Relaxed point defects in Ga2O3 (C2/m)

Each is one defect in a periodic cell, named by the atoms that it adds and removes. Nearby atoms may have rearranged, and its site needn't be the most stable one. Unless it was free, the lattice is the bulk crystal's, which may come from another functional.

Sr in place of one Ga atom (Ga31O48Sr, charge -1), loosely relaxed in r2SCAN:
80
Lattice="7.5167 1.5195 -5.6365 -6.1286 7.5976 -0.0029 4.7404 7.5976 5.6423" pbc="T T T"
O 3.405 6.038 -5.297
Ga 5.307 2.996 -4.613
Ga 5.322 6.002 -4.588
O 7.213 3.055 -4.27
O 1.074 7.569 -4.266
Ga 8.242 4.553 -3.968
Ga 2.106 6.071 -3.982
Ga 2.039 9.108 -4.015
O 4.958 1.495 -3.451
O 4.946 4.46 -3.44
O 4.741 7.176 -3.234
O 2.528 3.043 -2.235
O 2.457 6.071 -2.194
O 2.581 9.103 -2.247
O 2.503 12.169 -2.184
O 8.756 7.566 -2.145
Ga 5.46 4.538 -1.685
Ga -0.711 6.059 -1.666
Ga -0.728 9.136 -1.671
Ga 5.423 7.515 -1.604
O 6.388 9.117 -1.56
Ga 5.427 10.719 -1.615
O 0.287 4.543 -1.379
O 0.254 7.606 -1.364
O 0.328 10.619 -1.386
O 6.453 6.039 -1.285
O 6.455 12.199 -1.322
Ga 2.199 4.549 -1.066
Ga 2.178 7.6 -1.051
Ga 8.326 9.12 -1.078
Ga 2.233 10.632 -1.073
Ga 2.196 1.523 -1.049
Ga 8.342 6.061 -1.011
O 4.121 4.59 -0.382
O -2.064 5.867 -0.434
O 10.233 9.104 -0.355
O -2.074 9.325 -0.442
O 4.101 13.656 -0.35
O 4.088 7.617 -0.331
O 4.108 10.653 -0.322
O -4.303 7.596 0.208
O 2.003 3.081 0.321
O 2.096 6.044 0.313
O 8.165 7.608 0.344
O 2.096 9.167 0.301
O 8.143 10.6 0.333
O 2.045 12.152 0.373
Ga 3.952 6.114 1.015
Ga 3.944 9.13 1.042
Ga -2.21 10.708 1.02
Ga 3.928 15.181 1.034
Ga 3.919 12.157 1.065
Sr -2.157 7.595 1.273
O 5.854 9.108 1.301
O -0.268 4.575 1.421
O 5.845 6.102 1.385
O 0.107 7.598 1.404
O -0.28 10.62 1.389
O 5.821 12.154 1.378
Ga 6.82 10.641 1.647
Ga 0.871 6.017 1.7
Ga 6.861 7.606 1.674
Ga 0.862 9.182 1.686
Ga 0.688 12.162 1.652
O 3.557 4.646 2.179
O 3.546 7.621 2.196
O 3.545 10.632 2.209
O 3.552 13.677 2.198
O -2.782 9.536 2.39
O 1.156 12.148 3.414
O 1.222 15.199 3.423
O 1.236 9.155 3.478
Ga -2.103 12.154 3.947
Ga 4.046 7.591 3.969
Ga 4.025 10.637 3.983
O 5.031 9.123 4.189
O -1.099 13.662 4.216
Ga 0.829 10.66 4.607
Ga 0.815 13.669 4.591
O 2.712 10.595 5.303

Sr in place of one Ga atom (Ga31O48Sr, charge +1, atomic moments summing to 1.7 μB), loosely relaxed in r2SCAN:
80
Lattice="7.5167 1.5195 -5.6365 -6.1286 7.5976 -0.0029 4.7404 7.5976 5.6423" pbc="T T T"
O 3.413 6.042 -5.304
Ga 5.288 2.985 -4.617
Ga 5.306 5.967 -4.616
O 7.186 3.059 -4.274
O 1.049 7.561 -4.254
Ga 2.076 6.062 -4.035
Ga 1.992 9.108 -4.017
O 4.947 1.491 -3.433
O 4.934 4.457 -3.448
O 4.708 7.115 -3.173
O 2.6 9.108 -2.262
O 2.555 3.042 -2.223
O 2.538 6.099 -2.24
O 8.722 7.571 -2.18
O 2.57 12.141 -2.23
Ga 5.456 4.516 -1.698
Ga -0.739 9.129 -1.654
Ga -0.74 6.06 -1.65
O 6.381 9.108 -1.638
Ga 5.463 7.488 -1.53
Ga 5.458 10.724 -1.526
O 0.31 4.57 -1.376
O 0.277 7.594 -1.357
O 0.337 10.608 -1.384
O 6.492 5.999 -1.311
O 6.468 12.214 -1.32
Ga 2.224 4.55 -1.07
Ga 2.213 7.621 -1.051
Ga 8.338 9.113 -1.076
Ga 2.239 10.615 -1.061
Ga 2.202 1.519 -1.038
Ga 8.375 6.066 -1.012
O 4.124 4.604 -0.393
O -2.067 5.908 -0.378
O 10.227 9.099 -0.354
O -2.065 9.29 -0.38
O 4.105 13.653 -0.356
O 4.1 7.617 -0.319
O 4.102 10.647 -0.307
O -4.311 7.599 0.23
O 2.012 3.083 0.329
O 2.095 6.059 0.286
O 8.159 7.607 0.333
O 2.099 9.153 0.302
O 8.14 10.599 0.315
O 2.048 12.142 0.347
Ga 3.953 6.126 1.035
Ga -2.207 10.75 1
Ga 3.908 15.178 1.044
Ga 3.947 9.132 1.07
Ga 3.913 12.156 1.077
O 0.051 7.601 1.281
O 5.866 9.109 1.284
O -0.3 4.587 1.419
O 5.854 6.106 1.365
Sr -2.245 7.594 1.382
O -0.295 10.629 1.391
O 5.817 12.137 1.391
Ga 0.685 3.04 1.62
Ga 0.701 12.17 1.645
Ga 0.856 6.027 1.662
Ga 6.869 7.609 1.688
Ga 0.84 9.181 1.659
Ga 6.841 10.632 1.657
O 3.549 4.652 2.18
O 3.541 7.623 2.207
O 3.54 10.636 2.217
O 3.534 13.673 2.211
O -2.812 9.594 2.456
O 1.199 9.129 3.445
O 1.181 12.16 3.409
O 1.237 15.202 3.437
Ga -2.089 12.173 3.945
Ga 4.05 7.603 3.979
Ga 4.05 10.648 3.977
O 5.046 9.131 4.196
O -1.09 13.676 4.219
Ga 0.846 10.654 4.578
Ga 0.812 13.676 4.594
O 2.715 10.591 5.278

Sr in place of one Ga atom (Ga31O48Sr, charge +3, atomic moments summing to 1.8 μB), loosely relaxed in r2SCAN:
80
Lattice="7.5167 1.5195 -5.6365 -6.1286 7.5976 -0.0029 4.7404 7.5976 5.6423" pbc="T T T"
O 3.45 6.142 -5.301
Ga 5.263 3.015 -4.658
Ga 5.402 6.138 -4.742
O 7.057 2.993 -4.285
Sr 1.584 8.218 -4.284
Ga 8.143 4.396 -3.966
Ga 2.894 5.365 -3.723
O 5.012 1.429 -3.475
O 4.95 7.593 -3.493
O 4.659 4.618 -3.434
O 3.095 9.91 -3.286
O 2.565 2.992 -2.215
O 8.654 7.588 -2.182
O 2.803 9.29 -2.195
O 2.531 12.147 -2.183
O 2.523 6.086 -2.124
Ga 5.342 4.552 -1.661
Ga -0.573 6.099 -1.693
Ga 5.371 7.589 -1.698
Ga -0.711 9.135 -1.682
O 0.447 7.67 -1.598
Ga 5.451 10.667 -1.617
Ga 5.414 13.7 -1.628
O 0.29 10.664 -1.458
O 0.292 4.526 -1.357
O 6.342 6.053 -1.405
O 6.375 9.105 -1.397
O 6.427 12.189 -1.352
Ga 8.25 6.066 -1.097
Ga 8.262 9.132 -1.1
Ga 2.186 1.473 -1.04
Ga 2.146 4.45 -0.96
Ga 2.122 10.805 -0.861
Ga 2.157 7.449 -0.812
O -1.94 6.082 -0.443
O 4.025 7.601 -0.374
O -1.998 9.123 -0.379
O 4.035 4.524 -0.335
O 10.163 9.012 -0.344
O 4.083 10.701 -0.34
O 4.071 13.721 -0.312
O -3.99 7.562 0.218
O 7.922 7.563 0.298
O 1.995 9.136 0.282
O 2.013 2.954 0.386
O 1.981 5.992 0.414
O 8.137 10.586 0.358
O 2.031 12.239 0.406
Ga -2.168 7.583 0.962
Ga -2.207 10.639 1.035
Ga 4.07 12.19 1.046
Ga 3.479 15.148 1.004
Ga 3.859 6.018 1.095
Ga 3.846 9.137 1.05
O -0.253 7.547 1.259
O 5.712 9.059 1.326
O -0.287 10.627 1.32
O -0.316 4.466 1.41
O 5.723 6.002 1.407
O 6.011 12.146 1.427
Ga 0.638 5.998 1.712
Ga 6.635 7.538 1.656
Ga 0.654 9.094 1.65
Ga 6.759 10.479 1.663
Ga 0.674 12.141 1.67
O 3.477 7.583 2.179
O -2.379 9.105 2.198
O 3.568 10.686 2.181
O 3.726 13.718 2.178
O 3.525 4.523 2.251
O 1.192 15.194 3.339
O 1.161 9.121 3.413
O 1.169 12.18 3.422
Ga 3.961 7.594 3.943
Ga 4.018 10.618 3.966
O 5.003 9.085 4.218
O -1.137 13.713 4.447
Ga 0.804 10.662 4.548
Ga 0.884 13.709 4.516
O 2.66 10.637 5.266

Sr in place of one Ga atom (Ga31O48Sr, atomic moments summing to 0.9 μB), loosely relaxed in r2SCAN:
80
Lattice="7.5167 1.5195 -5.6365 -6.1286 7.5976 -0.0029 4.7404 7.5976 5.6423" pbc="T T T"
O 3.413 6.043 -5.299
Ga 5.295 2.992 -4.617
Ga 5.317 5.981 -4.611
O 7.195 3.064 -4.268
O 1.058 7.565 -4.271
Ga 8.224 4.562 -3.99
Ga 2.086 6.069 -4.013
Ga 2.001 9.111 -4.015
O 4.948 1.497 -3.443
O 4.936 4.461 -3.446
O 4.726 7.129 -3.19
O 2.602 9.11 -2.26
O 2.546 3.044 -2.224
O 2.512 6.089 -2.222
O 8.727 7.573 -2.17
O 2.538 12.16 -2.207
Ga 5.459 4.523 -1.694
Ga -0.73 6.07 -1.651
Ga -0.735 9.128 -1.662
O 6.378 9.111 -1.607
Ga 5.447 10.729 -1.562
Ga 5.447 7.496 -1.546
O 0.302 4.567 -1.374
O 0.278 7.602 -1.397
O 0.332 10.61 -1.385
O 6.474 6.013 -1.298
O 6.465 12.214 -1.319
Ga 2.216 4.553 -1.065
Ga 2.192 7.618 -1.054
Ga 8.333 9.118 -1.078
Ga 2.236 10.627 -1.068
Ga 2.202 1.52 -1.038
Ga 8.359 6.065 -1.014
O 4.125 4.598 -0.388
O -2.064 5.906 -0.389
O 10.229 9.103 -0.356
O -2.065 9.292 -0.399
O 4.101 13.658 -0.354
O 4.09 7.619 -0.321
O 4.107 10.653 -0.313
O -4.313 7.598 0.225
O 2.011 3.083 0.326
O 2.093 6.056 0.297
O 8.159 7.61 0.337
O 2.095 9.162 0.301
O 8.14 10.602 0.321
O 2.048 12.149 0.361
Ga 3.949 6.123 1.031
Ga -2.198 10.73 1.004
Ga 3.912 15.181 1.043
Ga 3.941 9.134 1.061
Ga 3.914 12.159 1.073
O 0.051 7.602 1.319
O 5.861 9.111 1.291
O -0.287 4.584 1.417
O 5.847 6.107 1.379
Sr -2.229 7.593 1.372
O -0.285 10.635 1.392
O 5.82 12.145 1.387
Ga 0.849 6.037 1.671
Ga 6.864 7.609 1.685
Ga 0.832 9.174 1.664
Ga 6.834 10.637 1.656
Ga 0.701 12.172 1.653
O 3.548 4.649 2.179
O 3.543 7.625 2.205
O 3.546 10.637 2.215
O 3.539 13.675 2.208
O -2.784 9.577 2.426
O 1.178 12.162 3.416
O 1.234 15.203 3.433
O 1.207 9.14 3.454
Ga -2.098 12.168 3.945
Ga 4.051 7.602 3.976
Ga 4.046 10.646 3.979
O 5.043 9.131 4.192
O -1.093 13.672 4.215
Ga 0.842 10.658 4.584
Ga 0.813 13.678 4.597
O 2.715 10.594 5.285

Sr in place of one Ga atom (Ga31O48Sr, charge +2, atomic moments summing to 0.9 μB), loosely relaxed in r2SCAN:
80
Lattice="7.5167 1.5195 -5.6365 -6.1286 7.5976 -0.0029 4.7404 7.5976 5.6423" pbc="T T T"
O 3.45 6.151 -5.302
Ga 5.426 6.123 -4.747
Ga 5.244 3.051 -4.644
Sr 1.576 8.407 -4.399
O 7.046 3.076 -4.287
Ga 8.2 4.417 -3.966
Ga 2.856 5.407 -3.742
O 5.016 1.455 -3.479
O 5.091 7.563 -3.495
O 4.66 4.631 -3.447
O 2.678 9.782 -2.547
O 2.931 8.462 -2.417
O 2.559 2.978 -2.226
O 8.638 7.619 -2.2
O 2.563 12.218 -2.196
O 2.543 5.983 -2.089
Ga 5.334 4.56 -1.67
Ga -0.58 6.089 -1.697
Ga 5.392 7.596 -1.678
Ga -0.693 9.131 -1.675
Ga 5.414 10.676 -1.671
O 0.43 7.648 -1.605
O 0.289 4.513 -1.372
O 6.352 6.051 -1.382
O 6.369 9.132 -1.393
O 0.282 10.679 -1.447
O 6.411 12.191 -1.363
Ga 2.211 1.456 -1.051
Ga 8.259 6.094 -1.103
Ga 8.26 9.153 -1.107
Ga 2.152 4.433 -0.96
Ga 2.193 7.462 -0.865
Ga 2.147 10.809 -0.929
O -1.935 6.067 -0.446
O -1.99 9.131 -0.388
O 4.082 10.69 -0.354
O 4.048 4.512 -0.326
O 4.091 7.547 -0.309
O 10.166 9.034 -0.346
O 4.077 13.75 -0.314
O -3.976 7.567 0.197
O 2.009 9.141 0.249
O 7.932 7.586 0.287
O 2.027 2.957 0.364
O 1.985 6.008 0.4
O 8.124 10.604 0.352
O 2.042 12.239 0.387
Ga -2.216 7.601 1
Ga 3.852 9.132 1.025
Ga -2.202 10.62 1.045
Ga 4.038 12.187 1.033
Ga 3.479 15.16 1.021
Ga 3.864 6.024 1.071
O -0.265 7.575 1.234
O 5.715 9.071 1.333
O -0.279 10.63 1.33
O -0.28 4.47 1.377
O 5.732 6.001 1.43
O 5.986 12.157 1.411
Ga 6.635 7.543 1.638
Ga 0.67 9.097 1.623
Ga 0.623 6.029 1.685
Ga 6.753 10.498 1.658
Ga 0.687 12.142 1.66
O 3.529 4.53 2.238
O 3.457 7.594 2.171
O -2.491 9.107 2.182
O 3.565 10.675 2.174
O 3.686 13.71 2.173
O 1.217 15.202 3.303
O 1.158 9.135 3.398
O 1.166 12.187 3.421
Ga 3.945 7.605 3.916
Ga 4.019 10.608 3.957
Ga -2.102 12.193 3.994
O 5.004 9.076 4.227
O -1.135 13.73 4.407
Ga 0.791 10.671 4.541
Ga 0.907 13.739 4.509
O 2.653 10.638 5.248
